Relaxed structures from a DFT study of these cases:
- Mg on Ga's site with added H near the interface of amorphous HfO2 on amorphous InGa3Zn2O8
- Mg on Ga's site near the interface of amorphous HfO2 on amorphous InGa3Zn2O8

They can include metastable forms and reference structures, such as a clean host or a free molecule. Learned potentials proposed many of the starting structures, and made any amorphous part.

A periodic cell (Ga29HHf40In10MgO160Zn20), relaxed in r2SCAN:
261
Lattice="11 0 0 0 11 0 0 0 25.96" pbc="T T T"
O 6.283 8.382 0.013
Ga 0.861 4.845 0.184
O 0.635 1.328 0.372
Ga 1.807 9.349 0.548
O 4.514 5.734 0.733
O 4.266 10.978 0.659
O 0.516 8.056 0.829
O 10.268 5.826 0.949
O 3.441 8.444 0.912
Zn 4.766 1.876 0.982
In 9.746 2.424 1.094
O 7.692 9.956 1.325
Zn 7.283 0.848 1.713
O 1.824 5.493 1.679
O 7.174 5.845 1.706
Zn 7.069 7.955 1.789
In 9.784 9.799 1.825
O 1.044 10.357 1.937
Ga 1.404 1.274 2.129
O 6.217 2.604 2.137
Zn 5.701 4.561 2.076
Ga 4.486 9.755 2.091
O 3.156 2.01 2.18
Ga 0.502 6.759 2.27
O 9.019 7.764 2.332
O 0.586 3.01 2.389
O 9.342 0.846 2.471
Ga 8.887 5.595 2.529
In 3.462 6.743 2.466
O 8.898 3.708 2.551
Zn 2.62 3.823 2.699
O 5.216 8.053 2.866
O 5.76 0.036 2.969
O 1.707 7.836 3.159
O 4.233 4.873 3.378
O 3.336 10.143 3.486
Zn 7.55 2.861 3.618
O 10.584 5.779 3.561
Zn 4.05 0.989 3.702
Ga 1.495 9.639 3.74
Ga 0.154 4.048 3.893
O 10.311 9.619 3.972
O 1.169 0.727 4.072
O 8.163 6.026 4.292
Ga 6.744 10.618 4.445
In 10.082 0.773 4.51
In 9.061 7.925 4.486
O 1.891 4.235 4.568
Ga 5.448 7.844 4.716
O 7.096 8.855 4.68
O 8.017 0.936 4.93
O 3.443 6.851 4.891
O 10.235 2.938 5.038
O 6.612 3.536 5.101
Ga 3.459 5.006 5.174
O 3.68 1.932 5.276
Ga 7.222 5.166 5.573
O 1.612 9.287 5.608
O 5.877 6.394 5.723
O 5.851 0.217 5.941
In 1.9 1.196 6.019
Ga 2.744 7.983 6.139
Zn 5.073 2.86 6.158
O 4.563 8.652 6.33
O 9.733 7.883 6.439
O 10.797 0.29 6.573
Zn 0.005 9.293 6.708
Ga 7.438 1.068 6.752
Ga 10.461 3.372 6.811
O 4.071 4.467 6.851
Ga 4.726 10.347 7.069
O 1.073 2.613 7.306
O 10.52 5.118 7.287
O 7.919 5.181 7.308
Zn 5.655 7.199 7.424
O 3.022 10.971 7.413
O 6.314 2.292 7.562
O 9.096 2.291 7.568
Ga 9.099 6.63 7.639
O 2.048 7.411 7.747
O 8.289 10.729 7.787
Ga 9.892 0.614 8.217
O 7.39 7.651 8.216
Zn 0.888 5.893 8.274
O 5.745 10.375 8.574
In 7.71 3.555 8.69
O 0.404 9.795 8.698
Ga 4.208 4.591 8.775
O 4.55 6.597 8.889
Ga 7.411 9.401 8.879
Ga 2.203 10.281 8.92
Zn 1.801 2.53 9.01
Zn 5.487 1.405 9.143
O 3.778 2.779 9.186
O 10.215 6.949 9.157
Ga 2.858 7.306 9.486
O 5.998 4.547 9.605
O 2.376 5.372 9.576
O 3.417 9.104 9.653
O 2.021 0.727 10.02
O 7.168 1.941 10.044
Ga 10.669 8.655 10.007
O 9.873 0.955 10.056
In 6.299 6.586 10.215
O 8.912 9.334 10.164
O 8.815 4.06 10.509
O 6.373 8.822 10.494
O 0.865 3.067 10.619
Mg 9.504 5.841 10.658
O 1.284 7.736 10.681
O 4.95 0.611 10.836
Ga 4.812 9.797 10.759
Ga 8.25 0.822 11.018
Zn 0.487 0.475 11.12
H 0.669 6.467 11.139
In 3.447 1.879 11.243
O 8.062 6.875 11.193
Ga 1.801 4.499 11.302
Zn 7.114 3.419 11.476
O 0.255 5.595 11.516
O 3.521 3.937 11.68
Ga 7.906 8.707 11.72
O 4.971 6.686 11.839
O 0.135 9.644 11.889
In 10.087 3.066 11.967
O 7.711 10.591 12.268
O 8.212 2.036 12.505
Ga 4.622 5.083 12.544
O 4.418 9.328 12.468
Ga 1.159 8.169 12.624
O 10.909 1.301 12.794
O 6.155 4.135 12.893
O 2.765 0.936 12.952
O 2.173 6.509 13.004
O 1.284 3.753 13.168
Zn 5.643 8.007 13.209
O 10.575 7.42 13.387
O 7.537 8.199 13.453
Zn 10.334 10.449 13.464
O 9.738 4.303 13.654
Zn 3.452 10.243 13.75
Hf 0.343 5.571 13.832
Hf 7.381 0.781 14.095
Hf 1.471 1.969 14.065
O 2.042 8.734 14.231
O 4.335 5.279 14.411
Zn 8.861 7.327 14.544
O 5.688 2.041 14.655
Hf 3.177 6.955 14.793
O 8.934 10.683 14.768
Hf 5.838 4.048 14.974
O 4.899 8 15.005
O 0.592 10.992 15.07
O 8.411 2.157 15.304
O 6.095 10.634 15.289
O 1.689 5.599 15.404
O 2.9 2.428 15.482
O 7.434 5.075 15.484
O 0.157 2.449 15.588
O 10.139 5.934 15.568
O 3.311 10.612 15.632
Hf 9.251 4.057 15.755
Hf 9.925 0.91 16.091
Hf 4.588 1.059 16.105
O 7.927 7.822 16.21
Hf 1.483 9.542 16.214
Hf 6.176 8.879 16.443
O 2.622 7.69 16.659
O 10.966 8.114 16.686
O 5.472 3.951 16.959
Hf 1.814 3.068 17.129
O 10.993 4.169 17.124
Hf 0.715 6.243 17.092
O 5.461 7.191 17.529
O 10.268 10.406 17.45
O 5.936 1.223 17.603
O 8.483 4.311 17.635
Hf 6.888 5.676 17.738
Hf 9.151 8.52 17.736
O 7.566 9.791 17.847
O 9.481 1.839 17.876
O 3.507 1.965 17.884
O 2.215 10.075 17.945
O 2.223 4.865 18.038
O 5.013 9.693 18.007
O 1.039 1.765 18.441
Hf 3.671 8.123 18.452
O 8.25 6.883 18.69
Hf 5.301 2.894 18.764
Hf 10.033 3.665 18.897
O 10.756 5.812 18.916
O 1.643 7.549 19.022
Hf 10.069 0.411 19.23
Hf 6.409 10.962 19.212
Hf 2.682 0.546 19.302
O 6.076 4.831 19.348
O 10.134 8.507 19.542
O 3.831 6.505 19.69
O 6.925 2.132 19.777
Hf 1.769 5.65 19.933
O 4.632 0.954 19.98
O 3.254 9.45 20.127
O 8.363 10.826 20.125
O 8.831 4.549 20.238
O 0.781 10.839 20.175
O 0.721 3.905 20.294
O 9.869 2.087 20.434
O 4.231 3.467 20.42
Hf 9.461 6.524 20.442
Hf 0.973 8.814 20.538
O 6.149 9.776 20.946
O 2.364 1.658 21.104
Hf 4.744 5.351 21.156
Hf 7.614 3.267 21.286
O 0.399 6.819 21.282
O 8.065 7.711 21.325
Hf 0.548 2.301 21.528
O 2.655 5.597 21.748
Hf 8.104 9.653 21.815
Hf 4.376 9.065 21.868
O 10.282 9.501 21.939
Hf 4.217 2.027 21.983
O 6.636 4.916 21.951
O 5.303 7.196 22.019
O 2.281 8.453 22.172
O 6.232 2.145 22.496
O 9.13 5.712 22.458
O 4.221 10.982 22.519
O 8.711 2.812 22.927
O 4.244 3.979 22.892
Hf 7.235 6.686 22.94
O 0.47 3.489 23.12
Hf 1.627 6.772 23.08
O 0.434 0.94 23.222
O 7.2 8.714 23.496
O 8.669 10.773 23.504
Hf 10.667 10.16 23.756
Hf 9.649 4.387 23.868
O 3.162 1.725 24.017
O 0.311 8.204 23.97
O 4.28 8.932 24.02
Hf 7.105 2.194 24.402
O 3.099 6.361 24.407
O 0.306 5.792 24.513
O 5.791 5.961 24.459
Hf 3.915 10.87 24.555
O 6.064 0.311 24.693
Hf 1.266 2.186 24.66
O 8.47 6.574 24.727
Hf 4.141 4.477 24.777
O 1.91 10.285 24.945
O 8.015 3.932 25.04
Hf 7.49 9.955 25.156
O 5.419 2.996 25.398
Hf 10.18 7.355 25.4
Hf 4.629 7.454 25.355
O 10.665 3.493 25.523
O 2.325 3.827 25.468
O 9.595 9.414 25.515
Zn 7.194 5.483 25.805
O 8.208 1.282 25.888

A periodic cell (Ga29HHf40In10MgO160Zn20, charge +1, net moment 1 μB), relaxed in r2SCAN:
261
Lattice="11 0 0 0 11 0 0 0 25.96" pbc="T T T"
O 6.29 8.38 0.007
Ga 0.863 4.839 0.19
O 0.631 1.321 0.37
Ga 1.81 9.346 0.548
O 4.521 5.728 0.732
O 4.268 10.973 0.661
O 0.5 8.072 0.846
O 3.443 8.439 0.909
Zn 4.773 1.871 0.981
O 10.276 5.827 0.954
In 9.745 2.418 1.086
O 7.703 9.946 1.325
Zn 7.29 0.837 1.71
O 1.83 5.495 1.679
O 7.182 5.839 1.709
Zn 7.079 7.951 1.78
In 9.793 9.787 1.824
O 1.057 10.359 1.944
Ga 1.41 1.273 2.119
O 6.225 2.6 2.139
Zn 5.709 4.554 2.067
Ga 4.49 9.751 2.089
O 3.162 2.004 2.179
Ga 0.512 6.763 2.275
O 9.02 7.757 2.344
O 0.599 3.01 2.381
O 9.353 0.839 2.466
Ga 8.899 5.598 2.526
In 3.471 6.736 2.454
O 8.919 3.709 2.554
Zn 2.623 3.818 2.692
O 5.228 8.05 2.852
O 5.77 0.03 2.963
O 1.721 7.837 3.16
O 4.24 4.859 3.372
O 3.353 10.137 3.498
Zn 7.559 2.863 3.606
O 10.597 5.784 3.566
Zn 4.064 0.988 3.694
Ga 1.508 9.64 3.736
Ga 0.156 4.047 3.877
O 10.31 9.615 3.984
O 1.172 0.728 4.075
O 8.186 6.015 4.301
Ga 6.754 10.614 4.437
In 10.086 0.769 4.5
In 9.064 7.92 4.496
O 1.892 4.226 4.572
Ga 5.455 7.837 4.695
O 7.098 8.853 4.699
O 8.023 0.941 4.915
O 3.465 6.843 4.873
O 10.243 2.942 5.035
O 6.654 3.512 5.125
Ga 3.466 4.997 5.158
O 3.693 1.94 5.266
Ga 7.242 5.157 5.575
O 1.603 9.277 5.603
O 5.891 6.383 5.699
O 5.851 0.239 5.923
In 1.901 1.234 5.998
Zn 5.084 2.866 6.145
Ga 2.75 7.981 6.099
O 4.569 8.651 6.316
O 9.708 7.889 6.471
O 10.8 0.298 6.587
Ga 7.426 1.115 6.717
Zn 10.995 9.298 6.691
Ga 10.46 3.387 6.799
O 4.079 4.467 6.841
Ga 4.716 10.362 7.028
O 1.08 2.648 7.294
O 10.507 5.13 7.318
O 7.913 5.195 7.325
Zn 5.68 7.201 7.38
O 3.012 10.971 7.383
O 6.31 2.308 7.578
O 9.09 2.319 7.56
Ga 9.117 6.616 7.666
O 2.066 7.388 7.712
O 8.257 10.757 7.752
Ga 9.86 0.641 8.191
Zn 0.928 5.863 8.234
O 7.373 7.634 8.276
O 5.703 10.369 8.563
In 7.72 3.567 8.708
O 0.42 9.736 8.691
Ga 4.238 4.572 8.752
O 4.587 6.581 8.844
Ga 7.37 9.433 8.816
Ga 2.201 10.262 8.878
Zn 1.825 2.506 8.983
Zn 5.487 1.418 9.15
O 3.793 2.78 9.183
O 10.178 6.96 9.23
Ga 2.928 7.282 9.403
O 6.013 4.56 9.624
O 2.386 5.387 9.556
O 3.383 9.08 9.671
O 2.036 0.693 9.988
O 9.885 0.949 10.031
Ga 10.618 8.684 9.998
O 7.178 1.943 10.057
O 8.868 9.387 10.1
In 6.31 6.6 10.185
O 8.806 4.103 10.535
O 6.345 8.829 10.481
O 0.958 2.998 10.641
O 1.304 7.663 10.669
Ga 4.782 9.818 10.742
O 4.929 0.627 10.832
Mg 9.559 5.862 10.782
H 0.929 6.758 10.875
Ga 8.284 0.85 11.026
Zn 0.506 0.492 11.093
In 3.404 1.89 11.243
Ga 1.786 4.521 11.28
O 8.072 6.947 11.28
Zn 7.138 3.42 11.502
O 0.229 5.457 11.618
Ga 7.878 8.83 11.633
O 3.497 3.95 11.68
O 4.974 6.658 11.798
O 0.114 9.584 11.833
In 10.148 3.119 11.979
O 7.748 10.585 12.284
O 8.234 2.033 12.516
Ga 4.624 5.062 12.539
O 4.449 9.345 12.465
Ga 1.114 8.148 12.695
O 10.906 1.282 12.759
O 2.757 0.902 12.941
O 6.165 4.138 12.907
O 2.169 6.531 13.017
O 1.293 3.685 13.236
Zn 5.576 7.95 13.166
O 7.548 7.917 13.273
O 10.541 7.382 13.394
Zn 10.324 10.475 13.431
O 9.716 4.272 13.702
Hf 0.363 5.502 13.823
Zn 3.466 10.23 13.761
Hf 7.37 0.831 14.121
Hf 1.472 1.903 14.098
O 2.034 8.74 14.244
O 4.341 5.292 14.401
Zn 8.961 7.296 14.605
O 5.677 2.058 14.675
O 8.918 10.683 14.743
Hf 3.172 6.953 14.81
Hf 5.837 4.065 14.996
O 4.922 7.997 14.973
O 0.574 10.969 15.052
O 8.386 2.148 15.334
O 6.094 10.631 15.27
O 1.704 5.59 15.411
O 2.892 2.406 15.497
O 7.433 5.087 15.515
O 0.135 2.419 15.602
O 10.154 5.908 15.586
O 3.304 10.606 15.637
Hf 9.257 4.038 15.786
Hf 9.91 0.888 16.098
Hf 4.573 1.06 16.119
O 7.96 7.953 16.093
Hf 1.468 9.538 16.238
Hf 6.163 8.897 16.457
O 2.633 7.702 16.662
O 10.967 8.096 16.677
O 5.46 3.95 16.975
Hf 1.81 3.054 17.146
O 10.992 4.152 17.134
Hf 0.72 6.226 17.102
O 10.292 10.393 17.447
O 5.484 7.181 17.509
O 5.929 1.212 17.606
O 8.472 4.282 17.655
Hf 9.155 8.521 17.73
Hf 6.868 5.634 17.764
O 9.479 1.82 17.88
O 3.502 1.954 17.894
O 7.56 9.778 17.858
O 2.223 4.854 18.042
O 5.005 9.688 18.013
O 2.208 10.076 17.955
O 1.035 1.756 18.457
Hf 3.671 8.113 18.468
O 8.259 6.877 18.63
Hf 5.291 2.875 18.785
Hf 10.032 3.652 18.914
O 10.755 5.799 18.918
O 1.645 7.537 19.021
Hf 10.077 0.403 19.238
Hf 6.414 10.961 19.23
Hf 2.682 0.538 19.321
O 6.077 4.803 19.375
O 10.135 8.503 19.532
O 3.839 6.492 19.69
O 6.924 2.115 19.782
Hf 1.77 5.638 19.942
O 4.632 0.95 19.986
O 3.254 9.441 20.13
O 8.369 10.819 20.125
O 8.826 4.548 20.241
O 0.783 10.829 20.188
O 0.719 3.898 20.3
O 9.869 2.077 20.437
O 4.219 3.46 20.431
Hf 9.464 6.52 20.439
Hf 0.975 8.804 20.544
O 6.15 9.774 20.95
O 2.362 1.652 21.113
Hf 4.739 5.342 21.178
Hf 7.608 3.261 21.291
O 0.398 6.812 21.28
O 8.053 7.699 21.302
Hf 0.545 2.294 21.539
O 2.654 5.593 21.753
Hf 8.111 9.641 21.815
Hf 4.377 9.059 21.876
O 10.284 9.481 21.94
Hf 4.212 2.025 22
O 6.635 4.909 21.963
O 5.302 7.191 22.023
O 2.282 8.445 22.172
O 6.229 2.143 22.499
O 9.137 5.716 22.453
O 4.219 10.978 22.521
O 8.711 2.815 22.926
O 4.243 3.979 22.901
Hf 7.241 6.68 22.939
O 0.471 3.487 23.124
Hf 1.628 6.766 23.09
O 0.434 0.936 23.226
O 7.215 8.703 23.494
O 8.673 10.768 23.497
Hf 10.67 10.153 23.756
Hf 9.649 4.39 23.872
O 3.165 1.723 24.019
O 0.322 8.2 23.978
O 4.284 8.929 24.02
Hf 7.107 2.189 24.404
O 3.103 6.357 24.41
O 0.31 5.788 24.518
O 5.797 5.958 24.46
Hf 3.917 10.866 24.558
O 6.066 0.306 24.692
Hf 1.266 2.185 24.662
O 8.482 6.554 24.725
Hf 4.143 4.474 24.789
O 1.913 10.283 24.946
O 8.021 3.921 25.049
Hf 7.496 9.953 25.154
O 5.423 2.992 25.402
Hf 10.184 7.35 25.402
Hf 4.637 7.452 25.352
O 10.667 3.491 25.523
O 2.329 3.821 25.477
O 9.596 9.408 25.508
Zn 7.198 5.476 25.806
O 8.21 1.271 25.886

A periodic cell (Ga29HHf40In10MgO160Zn20, charge +2), relaxed in r2SCAN:
261
Lattice="11 0 0 0 11 0 0 0 25.96" pbc="T T T"
O 6.314 8.366 0.016
Ga 0.867 4.835 0.194
O 0.621 1.315 0.372
Ga 1.815 9.334 0.545
O 4.534 5.722 0.73
O 4.287 10.97 0.66
O 0.492 8.071 0.858
O 3.452 8.432 0.901
Zn 4.762 1.876 0.972
O 10.276 5.824 0.967
In 9.741 2.409 1.09
O 7.674 9.94 1.336
Zn 7.265 0.827 1.718
O 1.841 5.487 1.68
O 7.19 5.836 1.701
Zn 7.087 7.934 1.772
In 9.809 9.777 1.817
O 1.071 10.355 1.937
Ga 1.411 1.271 2.119
O 6.227 2.587 2.145
Zn 5.717 4.549 2.068
Ga 4.499 9.744 2.083
O 3.164 2.005 2.177
Ga 0.528 6.75 2.28
O 8.99 7.764 2.331
O 0.594 3.007 2.389
O 9.334 0.816 2.458
O 8.893 3.689 2.55
Ga 8.906 5.574 2.527
In 3.486 6.733 2.451
Zn 2.635 3.817 2.698
O 5.243 8.048 2.844
O 5.785 0.033 2.973
O 1.736 7.831 3.155
O 4.258 4.855 3.373
O 3.367 10.133 3.491
Zn 7.566 2.83 3.636
O 10.598 5.777 3.567
Zn 4.066 0.985 3.69
Ga 1.518 9.635 3.727
Ga 0.178 4.044 3.898
O 10.317 9.596 3.963
O 1.174 0.716 4.064
O 8.18 6.001 4.29
In 10.088 0.752 4.496
In 9.062 7.909 4.491
Ga 6.755 10.606 4.461
O 1.915 4.24 4.57
Ga 5.46 7.827 4.696
O 7.102 8.843 4.695
O 8.023 0.943 4.914
O 3.481 6.855 4.865
O 10.253 2.925 5.029
O 6.657 3.49 5.151
Ga 3.492 5.009 5.166
O 3.69 1.913 5.272
Ga 7.244 5.145 5.577
O 1.624 9.29 5.596
O 5.882 6.36 5.689
O 5.869 0.227 5.955
In 1.903 1.173 6.003
Ga 2.77 7.992 6.102
Zn 5.074 2.843 6.157
O 4.59 8.649 6.327
O 9.733 7.866 6.446
O 10.79 0.268 6.566
Ga 7.447 1.116 6.734
Zn 0.013 9.271 6.689
Ga 10.469 3.357 6.799
O 4.084 4.449 6.846
Ga 4.738 10.349 7.065
O 1.076 2.588 7.298
O 10.514 5.098 7.296
O 7.911 5.189 7.326
Zn 5.692 7.183 7.378
O 3.029 10.953 7.396
O 9.077 2.291 7.543
O 6.295 2.291 7.598
Ga 9.114 6.617 7.654
O 2.089 7.387 7.706
O 8.255 10.744 7.765
Ga 9.874 0.609 8.185
Zn 0.916 5.881 8.216
O 7.382 7.649 8.228
O 5.697 10.383 8.624
In 7.729 3.561 8.705
O 0.436 9.729 8.672
Ga 4.238 4.563 8.762
O 4.603 6.568 8.851
Ga 7.402 9.414 8.85
Ga 2.214 10.239 8.889
Zn 1.839 2.467 8.98
Zn 5.482 1.44 9.184
O 3.815 2.753 9.202
O 10.238 6.933 9.171
Ga 2.936 7.266 9.408
O 2.401 5.361 9.532
O 6.015 4.53 9.632
O 3.408 9.065 9.674
O 2.067 0.667 10.002
O 9.911 0.933 10.014
Ga 10.643 8.656 9.976
O 7.18 1.919 10.051
O 8.897 9.32 10.089
In 6.321 6.582 10.188
O 8.841 4.032 10.519
O 6.389 8.835 10.505
O 1.003 2.959 10.65
Mg 9.576 5.816 10.703
O 1.325 7.658 10.652
Ga 4.823 9.823 10.694
O 4.947 0.647 10.872
H 0.945 6.76 10.884
Ga 8.316 0.85 11.011
Zn 0.532 0.479 11.104
O 8.092 6.859 11.167
In 3.386 1.907 11.278
Ga 1.781 4.515 11.261
Zn 7.154 3.448 11.507
O 0.236 5.46 11.593
O 3.492 3.979 11.7
Ga 7.937 8.685 11.666
O 4.966 6.722 11.806
O 0.098 9.57 11.801
In 10.167 3.114 12.012
O 8.009 10.535 12.285
O 8.18 2.025 12.516
Ga 4.619 5.114 12.539
O 4.506 9.438 12.469
Ga 1.061 8.181 12.725
O 10.848 1.232 12.757
O 2.714 0.903 12.946
O 6.156 4.176 12.891
O 2.138 6.574 13.03
O 1.217 3.663 13.222
Zn 5.611 8.024 13.166
Zn 9.967 10.468 13.191
O 10.498 7.387 13.39
O 7.511 8.114 13.39
O 9.656 4.316 13.677
Hf 0.335 5.518 13.809
Zn 3.429 10.239 13.764
Hf 7.35 0.863 14.15
Hf 1.404 1.868 14.123
O 2.005 8.785 14.257
O 4.337 5.324 14.403
Zn 8.85 7.284 14.569
O 5.641 2.075 14.652
Hf 3.149 6.971 14.81
O 8.9 10.696 14.788
Hf 5.835 4.087 14.978
O 4.89 8.039 14.965
O 0.616 0.085 15.166
O 6.076 10.659 15.286
O 8.324 2.16 15.351
O 1.69 5.59 15.399
O 2.833 2.402 15.502
O 10.992 2.508 15.521
O 7.422 5.109 15.511
O 10.147 5.913 15.583
O 3.315 10.609 15.651
Hf 9.276 4.035 15.77
Hf 9.9 0.894 16.097
Hf 4.553 1.084 16.111
O 7.925 7.866 16.184
Hf 1.439 9.576 16.25
Hf 6.172 8.909 16.438
O 2.601 7.701 16.666
O 10.952 8.11 16.684
O 5.453 3.953 16.954
O 0.006 4.158 17.147
Hf 0.712 6.243 17.082
Hf 1.82 3.085 17.16
O 5.448 7.199 17.479
O 10.309 10.4 17.463
O 5.912 1.218 17.607
O 8.481 4.312 17.642
Hf 6.892 5.677 17.721
Hf 9.155 8.532 17.739
O 7.574 9.814 17.838
O 9.47 1.833 17.889
O 3.503 1.983 17.903
O 2.235 4.878 18.047
O 5.034 9.681 18.035
O 2.24 10.07 17.965
O 1.031 1.764 18.445
Hf 3.654 8.141 18.452
O 8.244 6.894 18.672
Hf 5.301 2.902 18.768
Hf 10.026 3.661 18.906
O 10.755 5.818 18.914
O 1.643 7.557 19.041
Hf 10.076 0.418 19.239
Hf 6.416 10.972 19.226
Hf 2.679 0.552 19.321
O 6.063 4.845 19.337
O 10.132 8.51 19.549
O 3.841 6.521 19.688
O 6.926 2.131 19.78
Hf 1.765 5.653 19.935
O 4.631 0.954 19.992
O 3.254 9.454 20.143
O 8.37 10.825 20.13
O 8.815 4.557 20.232
O 0.784 10.844 20.189
O 0.714 3.912 20.299
O 4.234 3.469 20.421
Hf 9.468 6.525 20.437
O 9.858 2.094 20.45
Hf 0.973 8.819 20.556
O 6.159 9.781 20.959
O 2.359 1.673 21.112
Hf 4.756 5.352 21.148
Hf 7.631 3.255 21.293
O 0.4 6.816 21.293
O 8.068 7.707 21.32
Hf 0.541 2.311 21.542
O 2.672 5.607 21.744
Hf 8.116 9.649 21.814
O 6.642 4.906 21.946
Hf 4.383 9.064 21.869
Hf 4.213 2.026 21.983
O 5.316 7.193 22.023
O 10.291 9.495 21.953
O 2.283 8.451 22.188
O 9.137 5.697 22.444
O 6.231 2.149 22.502
O 4.213 10.98 22.52
O 8.708 2.812 22.95
O 4.244 3.982 22.889
Hf 7.243 6.672 22.929
O 0.468 3.495 23.134
Hf 1.626 6.771 23.087
O 0.434 0.94 23.228
O 7.229 8.697 23.508
O 8.672 10.776 23.508
Hf 10.676 10.158 23.767
Hf 9.642 4.394 23.892
O 3.164 1.727 24.024
O 0.318 8.2 23.99
O 4.301 8.931 24.023
Hf 7.1 2.18 24.399
O 3.108 6.357 24.414
O 0.314 5.79 24.531
O 5.803 5.952 24.456
Hf 3.913 10.869 24.552
O 6.063 0.304 24.677
Hf 1.264 2.185 24.663
O 8.496 6.51 24.716
Hf 4.138 4.468 24.78
O 1.912 10.278 24.947
O 8.028 3.89 25.087
Hf 7.495 9.957 25.14
Hf 4.638 7.445 25.34
O 5.423 2.99 25.4
Hf 10.181 7.344 25.408
O 10.667 3.489 25.534
O 2.33 3.819 25.479
O 9.585 9.405 25.525
Zn 7.189 5.455 25.8
O 8.181 1.234 25.911
